Relaxed structures from a DFT study of atomic F adsorbed on Ru(0001) precovered with 11.8 O per nm²

They can include metastable forms and reference structures, such as a clean host or a free molecule. Learned potentials proposed many of the starting structures, and made any amorphous part.

A slab (FO12Ru64), relaxed in rev-vdW-DF2 with the first 32 atoms held:
77
Lattice="10.8425 0 0 -5.4212 9.3898 0 0 0 22.5" pbc="T T F"
Ru 0 1.565 6
Ru 2.711 1.565 6
Ru 5.421 1.565 6
Ru 8.132 1.565 6
Ru -1.355 3.912 6
Ru 1.355 3.912 6
Ru 4.066 3.912 6
Ru 6.777 3.912 6
Ru -2.711 6.26 6
Ru 0 6.26 6
Ru 2.711 6.26 6
Ru 5.421 6.26 6
Ru -4.066 8.607 6
Ru -1.355 8.607 6
Ru 1.355 8.607 6
Ru 4.066 8.607 6
Ru 1.355 0.783 8.138
Ru 4.066 0.783 8.138
Ru 6.777 0.783 8.138
Ru 9.487 0.783 8.138
Ru 0 3.13 8.138
Ru 2.711 3.13 8.138
Ru 5.421 3.13 8.138
Ru 8.132 3.13 8.138
Ru -1.355 5.477 8.138
Ru 1.355 5.477 8.138
Ru 4.066 5.477 8.138
Ru 6.777 5.477 8.138
Ru -2.711 7.825 8.138
Ru 0 7.825 8.138
Ru 2.711 7.825 8.138
Ru 5.421 7.825 8.138
Ru 8.136 1.567 10.234
Ru 0 6.257 10.234
Ru 2.707 6.253 10.246
Ru 4.07 8.614 10.246
Ru -0.009 1.564 10.281
Ru 2.708 1.566 10.252
Ru 5.41 1.571 10.275
Ru -1.365 3.918 10.282
Ru 1.352 3.921 10.281
Ru 4.055 3.921 10.263
Ru 6.774 3.92 10.268
Ru -2.719 6.258 10.269
Ru 5.418 6.262 10.289
Ru -4.078 8.612 10.264
Ru -1.366 8.614 10.274
Ru 1.35 8.611 10.322
Ru 1.312 0.813 12.409
Ru 6.774 0.76 12.424
Ru 9.494 0.797 12.391
Ru -0.003 3.131 12.364
Ru 8.166 3.144 12.406
Ru 2.662 3.152 12.409
Ru -1.35 5.44 12.407
Ru 1.345 5.464 12.392
Ru 0.019 7.839 12.424
Ru 2.678 7.843 12.407
Ru 4.083 0.773 12.482
Ru 5.415 3.132 12.506
Ru 4.032 5.469 12.481
Ru 6.801 5.463 12.48
Ru -2.715 7.829 12.506
Ru 5.412 7.858 12.481
O 2.608 1.624 13.644
O 8.194 1.588 13.632
O 0.011 6.196 13.633
O 5.461 1.522 13.694
O 3.973 3.902 13.694
O 6.851 3.899 13.683
O -2.661 6.203 13.683
O 2.632 6.28 13.661
O 5.416 6.263 13.67
O -1.298 8.595 13.693
O -4.104 8.693 13.694
O 4.01 8.665 13.662
F -0.019 3.136 14.29

A slab (FO12Ru64), relaxed in rev-vdW-DF2 with the first 32 atoms held:
77
Lattice="10.8425 0 0 -5.4212 9.3898 0 0 0 22.5" pbc="T T F"
Ru 0 1.565 6
Ru 2.711 1.565 6
Ru 5.421 1.565 6
Ru 8.132 1.565 6
Ru -1.355 3.912 6
Ru 1.355 3.912 6
Ru 4.066 3.912 6
Ru 6.777 3.912 6
Ru -2.711 6.26 6
Ru 0 6.26 6
Ru 2.711 6.26 6
Ru 5.421 6.26 6
Ru -4.066 8.607 6
Ru -1.355 8.607 6
Ru 1.355 8.607 6
Ru 4.066 8.607 6
Ru 1.355 0.783 8.138
Ru 4.066 0.783 8.138
Ru 6.777 0.783 8.138
Ru 9.487 0.783 8.138
Ru 0 3.13 8.138
Ru 2.711 3.13 8.138
Ru 5.421 3.13 8.138
Ru 8.132 3.13 8.138
Ru -1.355 5.477 8.138
Ru 1.355 5.477 8.138
Ru 4.066 5.477 8.138
Ru 6.777 5.477 8.138
Ru -2.711 7.825 8.138
Ru 0 7.825 8.138
Ru 2.711 7.825 8.138
Ru 5.421 7.825 8.138
Ru 0.004 6.269 10.248
Ru 1.35 8.6 10.248
Ru -0.007 1.569 10.261
Ru 2.714 1.581 10.263
Ru 5.407 1.578 10.262
Ru 8.126 1.565 10.269
Ru -1.358 3.918 10.269
Ru 1.361 3.913 10.27
Ru 4.058 3.906 10.263
Ru 6.763 3.92 10.299
Ru -2.729 6.266 10.262
Ru 2.702 6.265 10.312
Ru 5.423 6.27 10.263
Ru -4.078 8.596 10.263
Ru -1.356 8.607 10.293
Ru 4.069 8.602 10.27
Ru 1.347 0.788 12.388
Ru 6.777 0.791 12.404
Ru 9.481 0.872 12.379
Ru -0.081 3.091 12.379
Ru 8.213 3.083 12.383
Ru -1.363 5.473 12.404
Ru 1.353 5.49 12.408
Ru 4.038 5.494 12.426
Ru 2.699 7.82 12.408
Ru 4.065 0.791 12.491
Ru 2.692 3.144 12.462
Ru 5.421 3.114 12.478
Ru 6.79 5.486 12.478
Ru -2.718 7.822 12.491
Ru 0.03 7.808 12.47
Ru 5.399 7.834 12.462
O 6.89 3.847 13.612
O 1.248 3.901 13.605
O 4.023 8.706 13.605
O 2.63 1.581 13.671
O 5.485 1.562 13.695
O 4.026 3.967 13.682
O -2.676 6.206 13.695
O 0.022 6.2 13.669
O 5.354 6.267 13.682
O -1.34 8.598 13.674
O 1.418 8.618 13.669
O -4.12 8.669 13.671
F -1.356 2.348 14.053

A slab (FO12Ru64), relaxed in rev-vdW-DF2 with the first 32 atoms held:
77
Lattice="10.8425 0 0 -5.4212 9.3898 0 0 0 22.5" pbc="T T F"
Ru 0 1.565 6
Ru 2.711 1.565 6
Ru 5.421 1.565 6
Ru 8.132 1.565 6
Ru -1.355 3.912 6
Ru 1.355 3.912 6
Ru 4.066 3.912 6
Ru 6.777 3.912 6
Ru -2.711 6.26 6
Ru 0 6.26 6
Ru 2.711 6.26 6
Ru 5.421 6.26 6
Ru -4.066 8.607 6
Ru -1.355 8.607 6
Ru 1.355 8.607 6
Ru 4.066 8.607 6
Ru 1.355 0.783 8.138
Ru 4.066 0.783 8.138
Ru 6.777 0.783 8.138
Ru 9.487 0.783 8.138
Ru 0 3.13 8.138
Ru 2.711 3.13 8.138
Ru 5.421 3.13 8.138
Ru 8.132 3.13 8.138
Ru -1.355 5.477 8.138
Ru 1.355 5.477 8.138
Ru 4.066 5.477 8.138
Ru 6.777 5.477 8.138
Ru -2.711 7.825 8.138
Ru 0 7.825 8.138
Ru 2.711 7.825 8.138
Ru 5.421 7.825 8.138
Ru 1.339 3.908 10.246
Ru 4.073 3.909 10.243
Ru -0.015 6.259 10.244
Ru 5.428 6.256 10.243
Ru 1.349 8.62 10.244
Ru 4.062 8.624 10.246
Ru -0.014 1.573 10.296
Ru 2.707 1.573 10.271
Ru 5.422 1.575 10.296
Ru 8.13 1.563 10.285
Ru -1.354 3.915 10.285
Ru 6.768 3.918 10.284
Ru -2.719 6.255 10.296
Ru 2.705 6.264 10.312
Ru -4.075 8.607 10.271
Ru -1.357 8.609 10.268
Ru 1.429 0.74 12.392
Ru 3.98 0.737 12.389
Ru 2.709 3.158 12.384
Ru 1.384 5.498 12.406
Ru 4.034 5.496 12.402
Ru 0.018 7.815 12.383
Ru 2.708 7.79 12.406
Ru 5.397 7.813 12.384
Ru -2.714 7.922 12.389
Ru 6.764 0.764 12.481
Ru 9.494 0.765 12.481
Ru 0.018 3.133 12.481
Ru 5.398 3.134 12.48
Ru 8.129 3.132 12.505
Ru -1.346 5.498 12.481
Ru 6.761 5.495 12.48
O 0.129 1.491 13.636
O 5.284 1.49 13.63
O -2.714 6.417 13.63
O 8.128 1.548 13.699
O -1.343 3.925 13.699
O 1.412 3.929 13.661
O 4.005 3.928 13.662
O 6.759 3.923 13.701
O 0.038 6.307 13.661
O 5.377 6.305 13.662
O 1.334 8.551 13.661
O 4.081 8.55 13.661
F 2.712 0.002 14.055

A slab (FO12Ru64), relaxed in rev-vdW-DF2 with the first 32 atoms held:
77
Lattice="10.8425 0 0 -5.4212 9.3898 0 0 0 22.5" pbc="T T F"
Ru 0 1.565 6
Ru 2.711 1.565 6
Ru 5.421 1.565 6
Ru 8.132 1.565 6
Ru -1.355 3.912 6
Ru 1.355 3.912 6
Ru 4.066 3.912 6
Ru 6.777 3.912 6
Ru -2.711 6.26 6
Ru 0 6.26 6
Ru 2.711 6.26 6
Ru 5.421 6.26 6
Ru -4.066 8.607 6
Ru -1.355 8.607 6
Ru 1.355 8.607 6
Ru 4.066 8.607 6
Ru 1.355 0.783 8.138
Ru 4.066 0.783 8.138
Ru 6.777 0.783 8.138
Ru 9.487 0.783 8.138
Ru 0 3.13 8.138
Ru 2.711 3.13 8.138
Ru 5.421 3.13 8.138
Ru 8.132 3.13 8.138
Ru -1.355 5.477 8.138
Ru 1.355 5.477 8.138
Ru 4.066 5.477 8.138
Ru 6.777 5.477 8.138
Ru -2.711 7.825 8.138
Ru 0 7.825 8.138
Ru 2.711 7.825 8.138
Ru 5.421 7.825 8.138
Ru 8.143 1.569 10.246
Ru 0.013 6.256 10.236
Ru -0.013 1.57 10.266
Ru 2.724 1.578 10.262
Ru 5.407 1.576 10.263
Ru -1.356 3.916 10.262
Ru 1.353 3.925 10.293
Ru 4.065 3.91 10.277
Ru 6.76 3.923 10.293
Ru -2.733 6.268 10.268
Ru 2.698 6.259 10.262
Ru 5.42 6.263 10.283
Ru -4.073 8.598 10.261
Ru -1.37 8.617 10.268
Ru 1.356 8.593 10.28
Ru 4.055 8.614 10.275
Ru 6.779 0.76 12.327
Ru 1.349 0.787 12.398
Ru 9.452 0.873 12.378
Ru -0.085 3.083 12.383
Ru 8.204 3.094 12.375
Ru -1.36 5.478 12.396
Ru 0.024 7.832 12.409
Ru 2.655 7.861 12.403
Ru 4.09 0.775 12.478
Ru 2.699 3.116 12.474
Ru 5.429 3.111 12.489
Ru 1.336 5.512 12.459
Ru 4.058 5.481 12.508
Ru 6.79 5.482 12.478
Ru -2.724 7.829 12.504
Ru 5.414 7.856 12.479
O 6.895 3.843 13.621
O 1.229 3.867 13.608
O 3.966 8.747 13.611
O 5.561 1.488 13.674
O 2.653 1.557 13.673
O 4.053 3.895 13.71
O -2.674 6.201 13.685
O -0.026 6.263 13.656
O 2.667 6.338 13.687
O 5.423 6.279 13.694
O -1.287 8.6 13.668
O -4.116 8.69 13.697
F 9.481 2.346 14.046

A slab (FO12Ru64), relaxed in rev-vdW-DF2 with the first 32 atoms held:
77
Lattice="10.8425 0 0 -5.4212 9.3898 0 0 0 22.5" pbc="T T F"
Ru 0 1.565 6
Ru 2.711 1.565 6
Ru 5.421 1.565 6
Ru 8.132 1.565 6
Ru -1.355 3.912 6
Ru 1.355 3.912 6
Ru 4.066 3.912 6
Ru 6.777 3.912 6
Ru -2.711 6.26 6
Ru 0 6.26 6
Ru 2.711 6.26 6
Ru 5.421 6.26 6
Ru -4.066 8.607 6
Ru -1.355 8.607 6
Ru 1.355 8.607 6
Ru 4.066 8.607 6
Ru 1.355 0.783 8.138
Ru 4.066 0.783 8.138
Ru 6.777 0.783 8.138
Ru 9.487 0.783 8.138
Ru 0 3.13 8.138
Ru 2.711 3.13 8.138
Ru 5.421 3.13 8.138
Ru 8.132 3.13 8.138
Ru -1.355 5.477 8.138
Ru 1.355 5.477 8.138
Ru 4.066 5.477 8.138
Ru 6.777 5.477 8.138
Ru -2.711 7.825 8.138
Ru 0 7.825 8.138
Ru 2.711 7.825 8.138
Ru 5.421 7.825 8.138
Ru 4.053 3.931 10.242
Ru -0.004 1.563 10.276
Ru 2.711 1.565 10.254
Ru 5.417 1.556 10.273
Ru 8.128 1.566 10.253
Ru -1.36 3.923 10.259
Ru 1.354 3.918 10.273
Ru 6.771 3.924 10.284
Ru -2.709 6.25 10.253
Ru -0.01 6.264 10.257
Ru 2.715 6.256 10.265
Ru 5.406 6.264 10.269
Ru -4.076 8.609 10.267
Ru -1.357 8.608 10.293
Ru 1.35 8.615 10.295
Ru 4.066 8.613 10.264
Ru 0.005 3.134 12.344
Ru 8.149 3.178 12.344
Ru 1.315 0.816 12.405
Ru 9.533 0.81 12.412
Ru 2.664 3.145 12.404
Ru 5.434 3.151 12.412
Ru -1.382 5.404 12.406
Ru 1.346 5.434 12.395
Ru 6.803 5.426 12.414
Ru 4.063 0.779 12.513
Ru 6.783 0.82 12.482
Ru 4.055 5.455 12.463
Ru -2.705 7.815 12.508
Ru -0.002 7.827 12.504
Ru 2.712 7.834 12.496
Ru 5.416 7.858 12.48
O 8.227 1.724 13.63
O 4.048 3.885 13.649
O -0.016 6.115 13.639
O 5.46 6.207 13.649
O 2.595 1.634 13.656
O 5.46 1.653 13.689
O -2.709 6.117 13.689
O 2.669 6.193 13.67
O -1.36 8.592 13.73
O 1.368 8.627 13.7
O -4.091 8.674 13.677
O 4.086 8.68 13.697
F -0.017 3.13 14.27
